Relaxed crystal structures

ZnBe3O4 (Pmn21), relaxed in HSE06:
{"group": "Pmn2_1", "cell": {"a": 5.667, "b": 4.88, "c": 4.568}, "sites": [["Be", "4b", 0.2495, 0.341, 0], ["Be", "2a", 0.5, 0.8114, -0.0005], ["Zn", "2a", 0, 0.8389, -0.003], ["O", "4b", 0.2776, 0.6474, 0.8588], ["O", "2a", 0, 0.2157, 0.8603], ["O", "2a", 0, 0.8472, 0.4269]]}

Zn(CN)2 (P42nm), relaxed in HSE06:
{"group": "P4_2nm", "cell": {"a": 5.962, "c": 5.884}, "sites": [["Zn", "2a", 0, 0, 0], ["C", "4c", 0.1996, 0.1996, 0.1859], ["N", "4c", 0.3124, 0.3124, 0.2958]]}

ZnBe4O5 (P21), relaxed in HSE06:
{"group": "P2_1", "cell": {"a": 7.409, "b": 4.522, "c": 4.836, "beta": 109.26}, "sites": [["Zn", "2a", 0.8009, 0, 0.7378], ["Be", "2a", 0.2103, 0.0045, 0.9175], ["Be", "2a", 0.5915, -0.0045, 0.1351], ["Be", "2a", -0.0029, 0.0054, 0.3396], ["Be", "2a", 0.3989, 0.004, 0.5319], ["O", "2a", 0.8051, 0.4342, 0.7466], ["O", "2a", 0.2044, 0.3667, 0.8833], ["O", "2a", 0.5949, 0.37, 0.1401], ["O", "2a", 0.9705, 0.3651, 0.3377], ["O", "2a", 0.4297, 0.3634, 0.564]]}

ZnBe4O5 (Pna21), relaxed in HSE06:
{"group": "Pna2_1", "cell": {"a": 4.839, "b": 13.988, "c": 4.52}, "sites": [["Zn", "4a", 0.8354, 0.8996, 0], ["Be", "4a", 0.815, 0.105, 0.0061], ["Be", "4a", 0.8362, 0.2957, 0.0063], ["Be", "4a", 0.8418, 0.4987, 0.006], ["Be", "4a", 0.8346, 0.6995, 0.9988], ["O", "4a", 0.8408, 0.8978, 0.435], ["O", "4a", 0.7831, 0.0977, 0.3675], ["O", "4a", 0.8571, 0.285, 0.3688], ["O", "4a", 0.8505, 0.5148, 0.365], ["O", "4a", 0.8372, 0.7027, 0.3716]]}

Li2ZnB2O5 (Pna21), relaxed in HSE06:
{"group": "Pna2_1", "cell": {"a": 4.848, "b": 14.795, "c": 4.416}, "sites": [["Zn", "4a", 0.8264, 0.9023, 0], ["B", "4a", 0.8268, 0.1061, -0.0009], ["Li", "4a", 0.8433, 0.2945, 0.0011], ["Li", "4a", 0.8277, 0.5014, -0.0021], ["B", "4a", 0.8088, 0.7011, 0.0198], ["O", "4a", 0.8813, 0.8942, 0.4465], ["O", "4a", 0.7824, 0.1224, 0.3484], ["O", "4a", 0.8806, 0.2806, 0.436], ["O", "4a", 0.8045, 0.5225, 0.4239], ["O", "4a", 0.8038, 0.6849, 0.3424]]}

Li2ZnB2O5 (P21), relaxed in HSE06:
{"group": "P2_1", "cell": {"a": 7.353, "b": 4.402, "c": 5.178, "beta": 108.05}, "sites": [["B", "2a", 0.0168, 0.0012, 0.3572], ["Zn", "2a", 0.1874, -0.012, 0.9368], ["B", "2a", 0.4092, -0.0003, 0.5473], ["Li", "2a", 0.6041, -0.0144, 0.1431], ["Li", "2a", 0.7849, -0.0106, 0.7152], ["O", "2a", 0.0109, 0.3381, 0.4081], ["O", "2a", 0.128, 0.4323, 0.8938], ["O", "2a", 0.4444, 0.3326, 0.5337], ["O", "2a", 0.5947, 0.4187, 0.1882], ["O", "2a", 0.7881, 0.4318, 0.6702]]}

Li2ZnB2O5 (P21), relaxed in r2SCAN:
{"group": "P2_1", "cell": {"a": 7.359, "b": 4.402, "c": 5.179, "beta": 108.13}, "sites": [["B", "2a", 0.0161, 0.0012, 0.3565], ["Zn", "2a", 0.1885, -0.0126, 0.9377], ["B", "2a", 0.4096, 0, 0.5476], ["Li", "2a", 0.6047, -0.0158, 0.1428], ["Li", "2a", 0.7855, -0.0111, 0.7169], ["O", "2a", 0.0106, 0.3393, 0.407], ["O", "2a", 0.1294, 0.4317, 0.8943], ["O", "2a", 0.4439, 0.3338, 0.5341], ["O", "2a", 0.5946, 0.4179, 0.188], ["O", "2a", 0.7886, 0.431, 0.6715]]}

Na2ZnSiO4 (Pc), relaxed in HSE06:
{"group": "Pn", "cell": {"a": 6.973, "b": 5.489, "c": 5.272, "beta": 90.24}, "sites": [["Si", "2a", 0, 0.8122, 0], ["Zn", "2a", 0.2473, 0.3123, -0.0037], ["Na", "2a", 0.498, 0.8279, -0.0166], ["Na", "2a", 0.7533, 0.3182, 0.9873], ["O", "2a", 0.9726, 0.7891, 0.3069], ["O", "2a", 0.3064, 0.2908, 0.3612], ["O", "2a", 0.5279, 0.9006, 0.4223], ["O", "2a", 0.6917, 0.3426, 0.4191]]}

Na2SiO3 (Cmc21), no spin, relaxed in HSE06:
{"group": "Cmc2_1", "cell": {"a": 10.53, "b": 6.09, "c": 4.818}, "sites": [["Na", "8b", 0.1655, 0.3391, 0], ["Si", "4a", 0, 0.1576, 0.5368], ["O", "8b", 0.1294, 0.2878, 0.4813], ["O", "4a", 0, 0.0841, 0.873]]}

Li2ZnB2O5 (P21/c), relaxed in HSE06:
{"group": "P2_1/c", "cell": {"a": 7.317, "b": 4.381, "c": 10.461, "beta": 107.9}, "sites": [["B", "4e", 0.022, 0.8001, 0.1828], ["Li", "4e", 0.1513, 0.7686, 0.4674], ["B", "4e", 0.4013, 0.7984, 0.269], ["Zn", "4e", 0.6279, 0.7693, 0.0716], ["Li", "4e", 0.798, 0.7872, 0.364], ["O", "4e", 0.0144, 0.1339, 0.2062], ["O", "4e", 0.1193, 0.2265, 0.4463], ["O", "4e", 0.4401, 0.1385, 0.2648], ["O", "4e", 0.5977, 0.2315, 0.0938], ["O", "4e", 0.7825, 0.2266, 0.3307]]}
